Relaxed crystal structures

MgP4 (P21/c), relaxed in r2SCANh:
{"group": "P2_1/c", "cell": {"a": 5.171, "b": 5.095, "c": 7.543, "beta": 98.66}, "sites": [["Mg", "2a", 0, 0, 0], ["P", "4e", 0.2542, 0.2934, 0.2537], ["P", "4e", 0.3978, 0.6082, 0.0995]]}

Mg3P2 (Pn-3m), relaxed in r2SCANh:
{"group": "Pn-3m", "origin": 2, "cell": {"a": 5.984}, "sites": [["Mg", "6d", 0.25, 0.75, 0.75], ["P", "4b", 0, 0, 0]]}

Mg3P2Te (P6322), relaxed in r2SCANh:
{"group": "P6_322", "cell": {"a": 6.945, "c": 7.715}, "sites": [["Mg", "6g", 0.3178, 0, 0], ["Te", "2b", 0, 0, 0.25], ["P", "4f", "1/3", "2/3", 0.1051]]}

Ac2Mg3P4 (P3m1), relaxed in r2SCANh:
{"group": "P3m1", "cell": {"a": 4.334, "c": 14.411}, "sites": [["P", "1a", 0, 0, 0], ["Ac", "1b", "1/3", "2/3", 0.1256], ["P", "1c", "2/3", "1/3", 0.2585], ["Mg", "1a", 0, 0, 0.3239], ["P", "1a", 0, 0, 0.4951], ["Mg", "1c", "2/3", "1/3", 0.4732], ["Mg", "1a", 0, 0, 0.6673], ["P", "1b", "1/3", "2/3", 0.7423], ["Ac", "1c", "2/3", "1/3", 0.8665]]}

Mg2HgP2 (R-3m), relaxed in r2SCANh:
{"group": "R-3m", "cell": {"a": 4.357, "c": 23.574}, "sites": [["Hg", "3a", 0, 0, 0], ["P", "6c", 0, 0, 0.1007], ["Mg", "6c", 0, 0, 0.215]]}

MgSnP2 (Cmmm), relaxed in r2SCANh:
{"group": "Cmmm", "cell": {"a": 10.091, "b": 10.158, "c": 4.09}, "sites": [["Sn", "4g", 0.1708, 0, 0], ["P", "4h", 0.317, 0, 0.5], ["P", "4i", 0, 0.1806, 0], ["Mg", "4j", 0, 0.3214, 0.5]]}

MgSnP2 (P-4m2), relaxed in r2SCANh:
{"group": "P-4m2", "cell": {"a": 4.072, "c": 5.964}, "sites": [["Mg", "1a", 0, 0, 0], ["Sn", "1c", 0.5, 0.5, 0.5], ["P", "2g", 0, 0.5, 0.2492]]}

MgSnP2 (Cc), relaxed in r2SCANh:
{"group": "Cc", "cell": {"a": 10.363, "b": 8.412, "c": 6.745, "beta": 130.81}, "sites": [["Mg", "4a", 0.148, 0.1476, 0.148], ["Sn", "4a", 0.8587, 0.858, 0.8609], ["P", "4a", 0.1648, 0.8544, 0.0421], ["P", "4a", 0.8399, 0.1388, 0.7129]]}

Ac2Mg3P4 (P-6m2), relaxed in r2SCANh:
{"group": "P-6m2", "cell": {"a": 4.317, "c": 14.564}, "sites": [["P", "1a", 0, 0, 0], ["Ac", "2h", "1/3", "2/3", 0.1329], ["P", "2i", "2/3", "1/3", 0.2606], ["Mg", "2g", 0, 0, 0.3301], ["P", "1b", 0, 0, 0.5], ["Mg", "1f", "2/3", "1/3", 0.5]]}
